Relaxed point defects in Ba3Lu4O9 (R32)

Each is one defect in a periodic cell, named by the atoms that it adds and removes. Nearby atoms may have rearranged, and its site needn't be the most stable one. Unless it was free, the lattice is the bulk crystal's, which may come from another functional.

Mg in place of one Lu atom (Ba12Lu15MgO36, charge -1), loosely relaxed in r2SCAN:
64
Lattice="-5.9992 -3.4637 8.2965 0 6.9273 8.2965 -5.9992 3.4637 -8.2965" pbc="T T T"
Lu -5.996 3.468 -4.273
O -7.419 4.3 -2.652
O -4.526 4.258 -2.656
O -6.009 1.781 -2.64
Ba -8.839 1.815 -2.125
Ba -3.136 1.807 -2.126
Ba -6.047 6.758 -2.123
Mg -5.989 3.458 -1.233
Ba -3.125 5.142 -0.174
Ba -5.975 0.127 -0.136
Ba -8.881 5.118 -0.101
O -2.724 0.054 -0.016
O -10.603 2.343 -0.038
O -4.578 2.492 -0.014
O -7.539 2.725 -0.018
O -5.846 5.188 -0.012
O -4.671 8.045 -0.014
Lu -8.975 1.711 1.26
Lu -2.991 1.777 1.291
Lu -6.011 6.938 1.285
Ba -6.024 3.464 2.049
O -4.293 0.646 2.74
O -9.211 3.404 2.717
O -10.28 0.644 2.815
O -7.433 1.105 2.771
O -1.383 1.251 2.847
O -3.359 3.398 2.813
O -7.277 5.846 2.78
O -4.391 6.403 2.766
O -6.374 8.592 2.84
Lu -6.007 -0.008 3.905
Lu -8.992 5.212 3.902
Lu -2.987 5.197 3.915
Lu -2.989 1.709 4.398
Lu -9.026 1.751 4.378
Lu -5.978 6.94 4.39
O -4.47 0.615 5.523
O -9.314 3.578 5.509
O -4.327 6.152 5.547
O -6.343 -1.663 5.557
O -7.371 1.084 5.602
O -3.117 3.478 5.623
O -1.398 5.818 5.583
O -7.423 5.856 5.581
O -10.289 6.356 5.564
Ba -5.96 3.492 6.147
Lu -6.002 0.008 7.016
Lu -9.017 5.202 7.011
Lu -2.981 5.205 7.037
O -7.667 4.014 8.247
O -7.609 -0.576 8.349
O -5.62 1.747 8.26
O -1.666 4.102 8.347
O -4.672 4.621 8.28
O -8.692 6.894 8.318
Lu -6.006 3.453 9.533
Ba -5.942 0.023 10.408
Ba -8.963 5.194 10.403
Ba -3.044 5.199 10.417
O -4.432 2.838 11.035
O -6.232 5.112 11.046
O -7.294 2.388 11.053
Lu -6.001 3.47 12.666
Ba -6 3.476 16.365

Mg in place of one Lu atom (Ba12Lu15MgO36, charge +1), loosely relaxed in r2SCAN:
64
Lattice="-5.9992 -3.4637 8.2965 0 6.9273 8.2965 -5.9992 3.4637 -8.2965" pbc="T T T"
Lu -6.04 3.482 -4.323
O -6.283 1.846 -2.799
O -4.477 4.086 -2.696
O -7.373 4.473 -2.681
Ba -8.911 1.796 -2.154
Ba -3.062 1.788 -2.189
Ba -6.005 6.845 -2.157
Mg -5.985 3.617 -1.414
O -3 0.039 -0.024
O -8.804 0.1 -0.048
O -5.094 2.363 0.002
O -10.342 2.679 0.02
O -1.75 2.74 -0.03
O -5.922 5.14 -0.045
O -6.634 2.345 0.108
Ba -6.058 10.301 0.195
Lu -5.989 6.905 1.218
Lu -3.099 1.694 1.339
Lu -9.001 1.677 1.413
Ba -5.913 3.625 2.258
O -1.761 0.684 2.734
O -10.633 1.238 2.749
O -4.627 5.976 2.728
O -7.544 6.357 2.74
O -5.752 8.679 2.676
O -4.668 1.247 2.836
O -8.512 3.341 2.765
O -2.773 3.41 2.75
O -7.891 0.462 2.926
Lu -6.049 -0.028 3.924
Lu -8.958 5.189 3.877
Lu -2.97 5.22 3.91
Lu -5.979 6.981 4.333
Lu -3.05 1.727 4.416
Lu -9.02 1.722 4.453
O -10.126 6.454 5.437
O -6.415 -1.671 5.544
O -3.345 3.522 5.548
O -9.364 3.587 5.502
O -7.307 5.716 5.51
O -1.34 5.659 5.496
O -4.248 6.347 5.511
O -4.45 0.536 5.556
O -7.317 1.119 5.617
Ba -6.01 3.4 6.138
Lu -6.02 -0.048 7.042
Lu -2.968 5.214 6.98
Lu -9.005 5.261 6.968
Ba -5.988 6.741 8.002
Ba -8.964 1.814 8.212
Ba -3.069 1.825 8.186
O -10.567 4.484 8.233
O -5.98 1.712 8.306
O -7.542 4.258 8.262
O -4.472 4.301 8.278
O -1.515 4.325 8.286
Lu -5.985 3.459 9.583
Ba -6.071 0.046 10.44
Ba -9.017 5.11 10.42
Ba -2.99 5.147 10.445
O -4.705 2.295 11.041
O -7.564 2.916 11.067
O -5.613 5.104 11.092
Lu -5.96 3.465 12.696

Mg in place of one Lu atom (Ba12Lu15MgO36, atomic moments summing to 0.9 μB), loosely relaxed in r2SCAN:
64
Lattice="-5.9992 -3.4637 8.2965 0 6.9273 8.2965 -5.9992 3.4637 -8.2965" pbc="T T T"
Ba -6.048 3.417 -8.104
Mg -6.098 3.434 -4.542
O -6.183 1.937 -2.929
O -7.101 4.656 -2.927
O -4.12 4.151 -2.37
Ba -6.004 7.007 -2.153
Ba -8.962 1.641 -2.1
Ba -3.039 1.679 -2.146
Lu -5.983 3.495 -1.415
O -4.701 2.358 -0.002
O -7.643 2.783 -0.048
O -5.811 5.17 0.005
O -4.637 7.969 0.002
O -8.807 -0.03 0.081
Ba -9.002 5.171 0.118
Ba -6.046 -0.029 0.201
Lu -3.03 1.736 1.24
Lu -9.06 1.73 1.32
Lu -6.003 6.9 1.278
Ba -6.034 3.404 2.111
O -1.517 0.912 2.615
O -6.236 8.612 2.624
O -4.419 0.78 2.687
O -7.486 1.032 2.719
O -9.228 3.438 2.721
O -3.128 3.365 2.737
O -4.421 6.314 2.736
O -7.295 5.853 2.766
O -10.409 0.74 2.886
Lu -5.997 0 3.921
Lu -9.006 5.218 3.938
Lu -3.006 5.173 3.911
Lu -8.991 1.721 4.431
Lu -2.952 1.679 4.363
Lu -6.008 6.974 4.362
O -6.363 -1.637 5.503
O -4.295 0.427 5.506
O -7.146 1.196 5.49
O -3.265 3.477 5.542
O -9.169 3.562 5.547
O -1.506 5.841 5.541
O -4.396 6.164 5.534
O -7.524 6.011 5.567
O -10.406 6.174 5.573
Ba -6.021 3.558 6.166
Lu -5.972 -0.012 7.004
Lu -3.045 5.164 7.016
Lu -9.022 5.206 7.051
Ba -9.011 1.719 8.201
O -4.69 -1.152 8.321
O -7.645 -0.644 8.252
O -5.692 1.707 8.299
O -7.625 4.112 8.298
O -1.648 4.1 8.305
O -4.645 4.552 8.32
O -2.811 6.919 8.268
Lu -6.004 3.429 9.584
Ba -6.067 -0.086 10.455
Ba -9.046 5.217 10.476
Ba -3.003 5.249 10.46
O -6.249 5.147 10.997
O -7.284 2.383 11.079
O -4.394 2.904 11.055
Lu -6.03 3.472 12.688

Ni in place of one Lu atom (Ba12Lu15NiO36, charge -1, atomic moments summing to 2 μB), loosely relaxed in r2SCAN:
64
Lattice="-5.9992 -3.4637 8.2965 0 6.9273 8.2965 -5.9992 3.4637 -8.2965" pbc="T T T"
Lu -5.996 3.464 -4.253
O -5.988 1.797 -2.643
O -7.439 4.301 -2.648
O -4.545 4.305 -2.648
Ba -8.811 1.797 -2.125
Ba -3.153 1.843 -2.128
Ba -6.019 6.744 -2.124
Ni -5.994 3.466 -1.249
Ba -5.976 0.155 -0.164
Ba -8.862 5.105 -0.185
Ba -3.143 5.135 -0.187
O -2.72 0.053 -0.035
O -10.601 2.324 -0.028
O -4.564 2.525 -0.019
O -7.534 2.698 -0.013
O -5.892 5.18 -0.016
O -4.672 8.01 -0.017
Lu -8.985 1.698 1.281
Lu -2.977 1.768 1.279
Lu -6.034 6.93 1.286
Ba -5.996 3.458 2.028
O -4.308 0.674 2.727
O -9.283 3.387 2.744
O -4.416 6.353 2.742
O -10.244 0.585 2.845
O -7.412 1.164 2.794
O -1.389 1.22 2.841
O -3.303 3.387 2.806
O -7.267 5.817 2.806
O -6.379 8.575 2.852
Lu -6.006 -0.009 3.902
Lu -8.997 5.207 3.907
Lu -2.988 5.193 3.904
Lu -3.006 1.701 4.378
Lu -9.011 1.75 4.375
Lu -5.972 6.936 4.381
O -4.462 0.571 5.512
O -9.22 3.573 5.527
O -4.287 6.202 5.525
O -6.36 -1.689 5.566
O -7.385 1.036 5.613
O -3.188 3.453 5.631
O -1.375 5.736 5.556
O -7.418 5.921 5.62
O -10.3 6.319 5.569
Ba -6.003 3.473 6.15
Lu -5.995 -0.015 7.017
Lu -9.008 5.205 7.023
Lu -2.987 5.196 7.021
O -5.613 1.743 8.249
O -7.667 4.008 8.253
O -4.687 4.65 8.263
O -7.602 -0.574 8.354
O -1.685 4.101 8.352
O -8.696 6.881 8.35
Lu -5.991 3.461 9.52
Ba -5.965 0.053 10.406
Ba -8.963 5.141 10.408
Ba -3.064 5.209 10.411
O -7.323 2.446 11.041
O -4.446 2.831 11.045
O -6.211 5.121 11.041
Lu -6.001 3.464 12.665
Ba -5.996 3.458 16.355

Ni in place of one Lu atom (Ba12Lu15NiO36, charge +1), loosely relaxed in r2SCAN:
64
Lattice="-5.9992 -3.4637 8.2965 0 6.9273 8.2965 -5.9992 3.4637 -8.2965" pbc="T T T"
Lu -5.999 3.468 -4.293
O -6.089 1.897 -2.541
O -4.593 4.173 -2.542
O -7.312 4.329 -2.544
Ba -8.893 1.774 -2.174
Ba -3.082 1.805 -2.176
Ba -6.019 6.832 -2.173
Ni -5.996 3.469 -1.284
O -4.654 2.63 -0.134
O -7.393 2.726 -0.133
O -5.943 5.055 -0.138
O -8.781 0.024 -0.002
O -2.859 0.059 -0.032
O -10.52 2.438 -0.033
O -1.609 2.756 0.006
O -7.576 7.62 0
O -4.61 7.896 -0.022
Lu -8.963 1.738 1.28
Lu -3.021 1.76 1.28
Lu -6.005 6.903 1.279
Ba -6.001 3.473 2.084
O -7.776 0.605 2.82
O -4.619 1.263 2.802
O -8.613 3.372 2.8
O -2.633 3.36 2.818
O -4.767 5.78 2.796
O -7.585 6.422 2.811
O -1.744 0.644 2.855
O -10.578 1.194 2.853
O -5.689 8.566 2.856
Lu -6.023 -0.02 3.911
Lu -9.002 5.226 3.912
Lu -2.964 5.188 3.908
Lu -3.026 1.692 4.383
Lu -9.021 1.771 4.381
Lu -5.95 6.929 4.38
O -6.419 -1.673 5.546
O -4.412 0.489 5.51
O -9.365 3.573 5.517
O -1.345 5.676 5.542
O -4.222 6.32 5.514
O -7.355 1.114 5.599
O -3.286 3.463 5.599
O -7.358 5.815 5.587
O -10.246 6.392 5.552
Ba -5.998 3.462 6.134
Lu -6.004 -0.01 7.014
Lu -9.001 5.214 7.012
Lu -2.984 5.194 7.012
Ba -9.054 1.7 8.078
Ba -2.931 1.696 8.084
Ba -5.985 7.005 8.088
O -5.769 1.74 8.257
O -7.603 4.131 8.254
O -4.611 4.519 8.262
Lu -5.995 3.465 9.546
Ba -5.99 0.026 10.394
Ba -8.984 5.18 10.4
Ba -3.024 5.193 10.398
O -4.748 2.33 11.093
O -7.608 2.959 11.091
O -5.635 5.118 11.09
Lu -6 3.466 12.667
Ba -5.998 3.461 16.369

Ni in place of one Lu atom (Ba12Lu15NiO36, charge -3), loosely relaxed in r2SCAN:
64
Lattice="-5.9992 -3.4637 8.2965 0 6.9273 8.2965 -5.9992 3.4637 -8.2965" pbc="T T T"
Ni -5.486 2.774 -5.331
O -4.264 4.298 -2.301
O -7.598 4.568 -2.307
O -6.228 1.493 -2.204
Ba -8.891 1.839 -2.129
Ba -3.122 1.847 -2.109
Ba -6.03 6.786 -2.111
Lu -6.016 3.472 -1.319
O -2.711 0.066 0.017
O -10.661 2.29 -0.001
Ba -5.955 0.132 0.116
O -4.627 2.472 0.121
O -7.623 2.792 0.102
Ba -8.865 5.175 0.074
O -5.847 5.237 0.109
Ba -3.158 5.171 0.066
Lu -8.996 1.65 1.306
Lu -2.949 1.818 1.355
Lu -6.053 7.04 1.373
Ba -6.049 3.526 2.152
O -7.491 5.798 2.547
O -7.313 1.053 2.638
O -3.425 3.55 2.7
O -4.239 0.685 2.784
O -9.245 3.306 2.766
O -4.529 6.347 2.802
O -10.115 0.544 2.89
O -1.44 1.593 2.908
O -6.78 8.412 3.041
Lu -5.956 0.005 3.908
Lu -9.021 5.16 3.867
Lu -3.03 5.25 3.907
Lu -9.063 1.696 4.458
Lu -2.941 1.743 4.455
Lu -5.989 7.003 4.508
O -7.362 5.612 5.422
O -6.401 -1.674 5.534
O -4.467 0.567 5.527
O -7.266 1.109 5.493
O -9.394 3.584 5.482
O -3.296 3.595 5.524
O -1.309 5.699 5.546
O -10.203 6.429 5.506
O -4.182 6.35 5.536
Ba -5.951 3.419 6.141
Lu -6.01 -0.007 7.025
Lu -8.977 5.182 6.971
Lu -2.984 5.244 7.019
O -7.622 4.031 8.194
O -10.616 4.497 8.225
O -4.637 4.575 8.248
O -8.69 6.901 8.248
O -7.645 -0.55 8.305
O -5.658 1.726 8.262
O -1.622 4.195 8.304
Lu -6.002 3.449 9.508
Ba -8.901 5.134 10.411
Ba -3.126 5.234 10.436
Ba -5.917 0.017 10.461
O -7.445 2.634 11.019
O -4.585 2.626 11.023
O -5.979 5.114 11.04
Lu -5.989 3.465 12.656
Ba -5.98 3.411 16.363

Ni in place of one Lu atom (Ba12Lu15NiO36, charge -2, atomic moments summing to 1 μB), loosely relaxed in r2SCAN:
64
Lattice="-5.9992 -3.4637 8.2965 0 6.9273 8.2965 -5.9992 3.4637 -8.2965" pbc="T T T"
Ni -6.08 3.311 -5.388
O -6.126 1.548 -2.319
O -4.154 4.201 -2.338
O -7.546 4.616 -2.305
Ba -8.831 1.747 -2.14
Ba -3.117 1.713 -2.096
Ba -6.023 6.828 -2.086
Lu -5.958 3.476 -1.354
O -2.75 0.008 0.007
Ba -5.984 0.083 -0.03
O -7.667 7.517 0.042
O -4.694 8.051 0.013
O -4.593 2.426 0.075
O -7.546 2.729 0.082
Ba -8.905 5.1 0.053
Ba -3.07 5.123 0.061
O -5.756 5.187 0.141
Lu -9.022 1.7 1.28
Lu -2.959 1.777 1.318
Lu -6.023 6.96 1.36
Ba -6.021 3.371 2.145
O -3.287 3.556 2.631
O -4.357 0.789 2.744
O -7.565 0.851 2.731
O -9.086 3.4 2.721
O -10.42 0.883 2.81
O -7.197 5.735 2.822
O -4.363 6.575 2.838
O -1.422 1.345 2.893
O -6.645 8.47 2.951
Lu -5.991 -0.017 3.903
Lu -8.957 5.186 3.915
Lu -3.007 5.238 3.908
Lu -9.038 1.716 4.425
Lu -2.949 1.695 4.464
Lu -6.003 6.96 4.473
O -6.449 -1.663 5.508
O -4.37 0.412 5.481
O -7.158 1.233 5.457
O -3.294 3.541 5.497
O -9.359 3.583 5.487
O -7.455 5.802 5.592
O -1.387 5.763 5.582
O -4.318 6.165 5.578
O -10.307 6.356 5.58
Ba -5.987 3.541 6.152
Lu -5.986 0.026 6.981
Lu -9.037 5.169 7.029
Lu -2.999 5.166 7.043
O -4.6 -1.095 8.23
O -5.662 1.727 8.249
O -7.583 -0.647 8.28
O -7.666 4.07 8.31
O -4.659 4.566 8.28
O -8.766 6.904 8.288
Lu -5.994 3.415 9.538
Ba -3.126 5.246 10.436
Ba -8.953 5.296 10.442
Ba -5.917 -0.092 10.454
O -4.414 2.771 11.031
O -6.061 5.095 11.033
O -7.303 2.465 11.073
Lu -5.992 3.459 12.656
Ba -6.007 3.498 16.274

Ni in place of one Lu atom (Ba12Lu15NiO36, atomic moments summing to 1 μB), loosely relaxed in r2SCAN:
64
Lattice="-5.9992 -3.4637 8.2965 0 6.9273 8.2965 -5.9992 3.4637 -8.2965" pbc="T T T"
Lu -5.947 3.488 -4.262
O -4.571 4.462 -2.673
O -5.862 1.882 -2.569
O -7.385 4.188 -2.536
Ba -3.065 1.827 -2.157
Ba -6.021 6.792 -2.157
Ba -8.894 1.811 -2.124
Ni -5.994 3.46 -1.26
Ba -6.017 0.115 -0.187
Ba -8.874 5.126 -0.163
Ba -3.103 5.158 -0.25
O -4.634 2.64 -0.104
O -5.955 5.087 -0.082
O -2.87 0.087 -0.009
O -10.582 2.397 0.023
O -7.512 2.657 -0.019
O -7.556 7.701 0.013
O -4.565 7.822 -0.023
Lu -8.981 1.702 1.277
Lu -3.015 1.792 1.289
Lu -5.998 6.897 1.279
Ba -6.045 3.459 2.083
O -10.215 0.574 2.835
O -4.223 0.606 2.786
O -7.352 1.202 2.788
O -9.332 3.383 2.754
O -3.424 3.364 2.847
O -7.221 5.786 2.806
O -4.4 6.413 2.783
O -6.305 8.583 2.846
O -1.39 1.224 2.864
Lu -5.958 -0.024 3.914
Lu -9.003 5.197 3.898
Lu -3.005 5.223 3.91
Lu -8.938 1.722 4.354
Lu -2.956 1.764 4.39
Lu -6.036 6.949 4.38
O -7.522 0.577 5.544
O -8.612 3.527 5.503
O -10.654 5.646 5.529
O -7.774 6.357 5.515
O -1.777 6.388 5.517
O -5.632 -1.689 5.567
O -4.596 1.04 5.58
O -2.685 3.565 5.557
O -4.635 5.806 5.563
Ba -5.954 3.449 6.163
Lu -5.955 -0.006 7.035
Lu -9 5.161 6.992
Lu -3.004 5.251 7.022
O -7.597 -0.663 8.324
O -5.702 1.734 8.303
O -7.572 4.146 8.265
O -4.585 4.548 8.318
O -8.875 6.89 8.287
Lu -5.982 3.47 9.565
Ba -5.963 0.015 10.426
Ba -8.981 5.155 10.402
Ba -2.995 5.221 10.427
O -7.228 2.289 11.091
O -4.364 2.995 11.097
O -6.385 5.105 11.108
Lu -6.002 3.456 12.672
Ba -5.97 3.457 16.397

Cr in place of one Lu atom (Ba12CrLu15O36, charge +3), loosely relaxed in r2SCAN:
64
Lattice="-5.9992 -3.4637 8.2965 0 6.9273 8.2965 -5.9992 3.4637 -8.2965" pbc="T T T"
Cr -6.001 3.463 -4.514
O -6.584 2.065 -3.123
O -4.492 3.655 -3.114
O -6.923 4.669 -3.111
Ba -9.094 1.659 -2.171
Ba -2.884 1.684 -2.176
Ba -6.017 7.048 -2.172
Lu -6.001 3.462 -1.418
O -4.592 2.445 -0.099
O -7.585 2.755 -0.101
O -5.817 5.191 -0.101
O -8.817 -0.004 0.015
O -1.58 2.746 0.02
O -2.777 -0.014 0.1
O -10.623 2.404 0.096
O -4.596 7.996 0.102
Lu -8.927 1.77 1.213
Lu -3.067 1.776 1.215
Lu -6.004 6.848 1.21
Ba -5.995 3.468 2.096
O -7.765 0.659 2.799
O -4.505 1.126 2.799
O -8.771 3.334 2.802
O -2.685 3.335 2.804
O -4.724 5.935 2.798
O -7.546 6.398 2.801
O -1.449 0.424 2.947
O -5.644 8.927 2.942
O -10.907 1.045 2.951
Lu -5.996 0.01 3.947
Lu -8.99 5.185 3.943
Lu -3.011 5.196 3.944
Lu -9.005 1.683 4.411
Lu -2.956 1.747 4.411
Lu -6.037 6.956 4.41
O -6.211 -1.665 5.551
O -4.33 0.567 5.587
O -7.316 1.074 5.574
O -9.344 3.456 5.601
O -3.271 3.517 5.572
O -7.411 5.789 5.561
O -1.448 5.843 5.553
O -10.33 6.21 5.55
O -4.328 6.355 5.588
Ba -5.997 3.468 6.161
Lu -5.975 0.003 7.048
Lu -9.007 5.173 7.046
Lu -3.017 5.215 7.045
O -5.823 1.734 8.308
Ba -8.904 1.768 8.321
O -7.582 4.174 8.305
O -1.594 4.18 8.312
O -4.589 4.474 8.304
Ba -3.072 1.792 8.369
Ba -6.018 6.829 8.394
Lu -5.999 3.462 9.584
Ba -6.025 0.052 10.471
Ba -3.032 5.147 10.469
Ba -8.938 5.187 10.472
O -4.635 2.438 11.044
O -5.786 5.162 11.04
O -7.568 2.803 11.05
Lu -5.999 3.464 12.656
Ba -6.003 3.458 16.452

Cr in place of one Lu atom (Ba12CrLu15O36, charge +1, atomic moments summing to 1.8 μB), loosely relaxed in r2SCAN:
64
Lattice="-5.9992 -3.4637 8.2965 0 6.9273 8.2965 -5.9992 3.4637 -8.2965" pbc="T T T"
Lu -6.019 3.481 -4.309
O -4.656 4.247 -2.568
O -7.417 4.252 -2.582
O -6.012 1.913 -2.532
Ba -8.957 1.734 -2.167
Ba -6.048 6.85 -2.163
Ba -3.068 1.802 -2.144
Cr -6.041 3.445 -1.255
O -7.385 2.718 -0.173
O -5.93 5.03 -0.173
Ba -3.082 5.158 -0.179
Ba -5.98 0.067 -0.139
O -10.533 2.385 -0.051
O -4.646 2.581 -0.099
O -2.776 0.063 -0.034
O -4.673 7.938 -0.032
O -1.614 2.839 0.057
Lu -8.987 1.697 1.293
Lu -3.017 1.767 1.283
Lu -6.043 6.916 1.283
Ba -5.995 3.468 2.1
O -4.319 0.641 2.729
O -9.249 3.4 2.715
O -4.45 6.29 2.725
O -10.265 0.643 2.836
O -7.41 1.225 2.81
O -1.425 1.208 2.846
O -3.375 3.36 2.821
O -7.256 5.815 2.8
O -6.309 8.561 2.855
Lu -6.026 -0.007 3.905
Lu -9.004 5.207 3.897
Lu -3 5.179 3.907
Lu -9.04 1.739 4.392
Lu -3.014 1.702 4.39
Lu -5.987 6.943 4.389
O -4.529 0.692 5.527
O -9.207 3.551 5.523
O -4.327 6.198 5.526
O -6.222 -1.702 5.59
O -7.489 0.921 5.627
O -3.12 3.466 5.625
O -1.415 5.821 5.58
O -7.464 5.978 5.606
O -10.353 6.245 5.58
Ba -6.007 3.449 6.141
Lu -6.012 -0.012 7.023
Lu -9.016 5.189 7.018
Lu -3.003 5.209 7.019
Ba -2.962 1.686 8.109
O -5.683 1.745 8.253
O -7.659 4.037 8.251
O -1.663 4.097 8.331
O -4.677 4.594 8.259
O -8.721 6.909 8.328
Lu -6.015 3.459 9.536
Ba -5.961 0.043 10.394
Ba -8.999 5.108 10.399
Ba -3.068 5.208 10.395
O -7.321 2.388 11.043
O -4.435 2.866 11.047
O -6.298 5.124 11.047
Lu -6.013 3.457 12.651
Ba -6.016 3.463 16.325

Cr in place of one Lu atom (Ba12CrLu15O36, charge -1, atomic moments summing to 2.3 μB), loosely relaxed in r2SCAN:
64
Lattice="-5.9992 -3.4637 8.2965 0 6.9273 8.2965 -5.9992 3.4637 -8.2965" pbc="T T T"
Lu -6.032 3.444 -4.296
O -5.993 1.846 -2.583
O -4.594 4.243 -2.613
O -7.37 4.331 -2.567
Ba -8.912 1.754 -2.093
Ba -3.071 1.813 -2.147
Ba -6.026 6.841 -2.146
Cr -5.993 3.467 -1.278
Ba -5.983 0.11 -0.151
Ba -8.905 5.144 -0.161
Ba -3.096 5.152 -0.161
O -2.752 0.086 -0.068
O -4.607 2.569 -0.084
O -5.89 5.101 -0.085
O -10.602 2.377 0.026
O -7.445 2.729 -0.047
O -4.639 7.933 -0.041
Lu -8.952 1.731 1.282
Lu -3.01 1.781 1.272
Lu -6.003 6.881 1.26
Ba -5.993 3.461 2.087
O -4.372 0.726 2.691
O -9.193 3.421 2.729
O -4.432 6.239 2.705
O -6.073 8.59 2.735
O -10.308 0.706 2.825
O -7.435 1.152 2.813
O -1.418 1.166 2.79
O -3.3 3.363 2.807
O -7.283 5.88 2.777
Lu -6.003 -0.013 3.913
Lu -8.991 5.243 3.917
Lu -2.989 5.174 3.907
Lu -9.037 1.739 4.392
Lu -2.988 1.662 4.383
Lu -6.003 6.976 4.375
O -4.537 0.74 5.548
O -9.199 3.55 5.529
O -4.331 6.19 5.512
O -6.24 -1.681 5.591
O -7.456 0.947 5.624
O -3.109 3.468 5.606
O -1.434 5.836 5.558
O -7.419 5.905 5.618
O -10.357 6.2 5.597
Ba -5.979 3.446 6.15
Lu -6.003 -0.005 7.037
Lu -8.991 5.181 7.027
Lu -2.996 5.211 7.015
O -4.701 4.608 8.228
O -5.659 1.745 8.273
O -7.671 4.006 8.274
O -1.626 4.115 8.299
O -7.615 -0.586 8.356
O -8.737 6.865 8.387
Lu -6.006 3.467 9.545
Ba -5.942 0.038 10.42
Ba -9.033 5.147 10.425
Ba -3.012 5.214 10.382
O -7.319 2.407 11.045
O -4.462 2.806 11.031
O -6.281 5.121 11.047
Lu -5.989 3.466 12.676
Ba -5.981 3.443 16.475

Cr in place of one Lu atom (Ba12CrLu15O36, charge -3, atomic moments summing to 3.3 μB), loosely relaxed in r2SCAN:
64
Lattice="-5.9992 -3.4637 8.2965 0 6.9273 8.2965 -5.9992 3.4637 -8.2965" pbc="T T T"
Ba -5.987 3.458 -7.819
Cr -6.638 3.158 -4.319
O -6.025 1.867 -2.839
O -7.225 4.481 -2.799
O -4.058 4.188 -2.315
Ba -8.976 1.685 -2.107
Ba -3.03 1.666 -2.146
Ba -5.992 6.982 -2.131
Lu -5.886 3.484 -1.364
O -7.594 2.837 -0.052
O -1.686 2.857 -0.074
O -4.687 2.278 0.017
O -5.735 5.155 0.047
O -8.711 -0.033 0.077
O -4.631 8.035 0.058
Ba -6.033 -0.014 0.168
Lu -3.004 1.752 1.246
Lu -8.978 1.746 1.294
Lu -6.029 6.897 1.273
Ba -6.032 3.446 2.107
O -7.329 1.086 2.648
O -4.335 0.774 2.722
O -1.433 1.004 2.651
O -9.117 3.41 2.736
O -3.217 3.397 2.726
O -6.266 8.627 2.651
O -10.17 0.671 2.779
O -7.309 5.851 2.776
O -4.449 6.322 2.762
Lu -5.943 0.014 3.903
Lu -9.045 5.207 3.928
Lu -2.989 5.181 3.914
Lu -2.935 1.671 4.337
Lu -9.015 1.718 4.403
Lu -6.04 6.962 4.35
O -7.167 1.164 5.438
O -6.328 -1.627 5.461
O -1.562 5.951 5.532
O -4.42 6.108 5.525
O -4.354 0.614 5.607
O -3.188 3.462 5.584
O -9.13 3.562 5.571
O -7.489 5.942 5.587
O -10.377 6.219 5.58
Ba -6.032 3.553 6.121
Lu -6.006 -0.019 6.99
Lu -9.029 5.227 7.044
Lu -3.014 5.192 7.02
Ba -3.004 1.693 8.093
O -5.739 1.742 8.235
Ba -9.005 1.758 8.227
O -4.698 4.565 8.222
O -4.655 -1.114 8.31
O -1.679 4.043 8.287
O -7.637 4.11 8.264
O -2.739 6.927 8.284
Lu -6.014 3.455 9.537
Ba -5.985 0.016 10.435
Ba -3.056 5.171 10.418
Ba -9.027 5.206 10.49
O -7.418 2.565 10.998
O -4.475 2.793 10.99
O -6.156 5.173 10.954
Lu -6.016 3.437 12.661

Cr in place of one Lu atom (Ba12CrLu15O36, charge -2, atomic moments summing to 2.9 μB), loosely relaxed in r2SCAN:
64
Lattice="-5.9992 -3.4637 8.2965 0 6.9273 8.2965 -5.9992 3.4637 -8.2965" pbc="T T T"
Ba -6.051 3.427 -8.048
Cr -6.458 3.243 -4.431
O -7.104 4.579 -2.977
O -6.058 1.883 -2.918
O -4.082 4.183 -2.32
Ba -8.991 1.656 -2.116
Ba -3.038 1.694 -2.143
Ba -6.036 6.983 -2.146
Lu -5.94 3.485 -1.402
O -7.683 2.796 -0.132
Ba -3.032 5.179 -0.054
O -4.703 2.295 -0.014
O -1.658 2.824 -0.033
O -5.836 5.194 -0.034
O -4.653 8.005 -0.017
O -8.789 -0.03 0.082
Ba -6.052 -0.029 0.205
Ba -8.991 5.183 0.159
Lu -3.035 1.714 1.237
Lu -9.038 1.749 1.313
Lu -6.004 6.916 1.257
Ba -6.037 3.453 2.078
O -1.453 0.93 2.58
O -9.214 3.508 2.643
O -6.18 8.651 2.619
O -4.356 0.685 2.704
O -7.433 1.072 2.691
O -3.072 3.34 2.733
O -7.409 6.027 2.713
O -4.427 6.295 2.709
O -10.32 0.777 2.866
Lu -5.999 0.02 3.93
Lu -3.046 5.136 3.923
Lu -9.001 5.234 3.939
Lu -8.991 1.726 4.437
Lu -2.971 1.688 4.356
Lu -6 6.905 4.351
O -6.289 -1.644 5.519
O -7.205 1.107 5.528
O -9.221 3.581 5.52
O -1.524 5.854 5.534
O -4.33 0.508 5.554
O -3.128 3.456 5.592
O -7.558 6.065 5.586
O -10.421 6.176 5.575
O -4.382 6.171 5.561
Ba -5.994 3.499 6.184
Lu -5.982 -0.02 7.03
Lu -9.028 5.207 7.048
Lu -3.042 5.176 7.03
O -4.697 -1.181 8.321
O -7.67 4.09 8.312
O -1.64 4.121 8.294
O -2.759 6.918 8.261
O -5.687 1.676 8.361
O -4.648 4.562 8.357
Lu -6.049 3.429 9.597
Ba -2.982 5.186 10.443
Ba -6.06 -0.133 10.485
Ba -9.125 5.268 10.5
O -6.33 5.149 11.021
O -7.309 2.351 11.08
O -4.436 2.921 11.081
Lu -6.05 3.467 12.693
